Relaxed structures: Ra2VNbO6

In Ra2VNbO6, one Ra atom in 6 was replaced by La or Gd. All runs used one cell of 30 atoms, in which the atoms and the lattice relaxed.

Ra2VNbO6 (I4/mmm), spin-polarized, not the ground state, relaxed in PBEsol (our DFT code):
{"group": "I4/mmm", "cell": {"a": 5.732, "c": 8.108}, "sites": [["Nb", "2a", 0, 0, 0], ["O", "4e", 0, 0, 0.2499], ["O", "8h", 0.25, 0.25, 0.5], ["Ra", "4d", 0, 0.5, 0.25], ["V", "2b", 0, 0, 0.5]]}

Ra2VNbO6 (started in I4/mmm), spin-polarized, not the ground state, relaxed in r2SCAN (VASP):
{"group": "Fm-3m", "cell": {"a": 8.191}, "sites": [["Nb", "4a", 0, 0, 0], ["O", "24e", 0, 0, 0.2473], ["Ra", "8c", 0.25, 0.25, 0.25], ["V", "4b", 0, 0, 0.5]]}

La substituting for Ra in Ra2VNbO6 (I4/mmm), 1 in 6, spin-polarized, not the ground state, relaxed in PBEsol (our DFT code):
{"group": "I-4m2", "cell": {"a": 5.72, "c": 24.158}, "sites": [["La", "2b", 0, 0, 0.5], ["Nb", "2d", 0, 0.5, 0.75], ["Nb", "4f", 0, 0.5, 0.082], ["O", "4f", 0, 0.5, 0.1645], ["O", "4f", 0, 0.5, 0.501], ["O", "4f", 0, 0.5, 0.6657], ["O", "8h", 0.2498, 0.2502, 0.75], ["O", "16j", 0.242, 0.2429, 0.4212], ["Ra", "2a", 0, 0, 0], ["Ra", "4e", 0, 0, 0.166], ["Ra", "4e", 0, 0, 0.3334], ["V", "2c", 0, 0.5, 0.25], ["V", "4f", 0, 0.5, 0.5817]]}

La substituting for Ra in Ra2VNbO6 (I4/mmm), 1 in 6, spin-polarized, not the ground state, relaxed in r2SCAN (VASP):
{"group": "I-4m2", "cell": {"a": 5.789, "c": 24.452}, "sites": [["La", "2b", 0, 0, 0.5], ["Nb", "2d", 0, 0.5, 0.75], ["Nb", "4f", 0, 0.5, 0.0817], ["O", "4f", 0, 0.5, 0.1622], ["O", "4f", 0, 0.5, 0.5007], ["O", "4f", 0, 0.5, 0.6666], ["O", "8h", 0.2464, 0.2536, 0.75], ["O", "16j", 0.2375, 0.2456, 0.4218], ["Ra", "2a", 0, 0, 0], ["Ra", "4e", 0, 0, 0.166], ["Ra", "4e", 0, 0, 0.3337], ["V", "2c", 0, 0.5, 0.25], ["V", "4f", 0, 0.5, 0.5815]]}

Gd substituting for Ra in Ra2VNbO6 (I4/mmm), 1 in 6, spin-polarized, not the ground state, relaxed in PBEsol (our DFT code):
{"group": "I-4m2", "cell": {"a": 5.707, "c": 24.082}, "sites": [["Gd", "2b", 0, 0, 0.5], ["Nb", "2d", 0, 0.5, 0.75], ["Nb", "4f", 0, 0.5, 0.0812], ["O", "4f", 0, 0.5, 0.1643], ["O", "4f", 0, 0.5, 0.5013], ["O", "4f", 0, 0.5, 0.6652], ["O", "8h", 0.2498, 0.2502, 0.25], ["O", "16j", 0.2414, 0.2419, 0.5782], ["Ra", "2a", 0, 0, 0], ["Ra", "4e", 0, 0, 0.1657], ["Ra", "4e", 0, 0, 0.3341], ["V", "2c", 0, 0.5, 0.25], ["V", "4f", 0, 0.5, 0.5812]]}
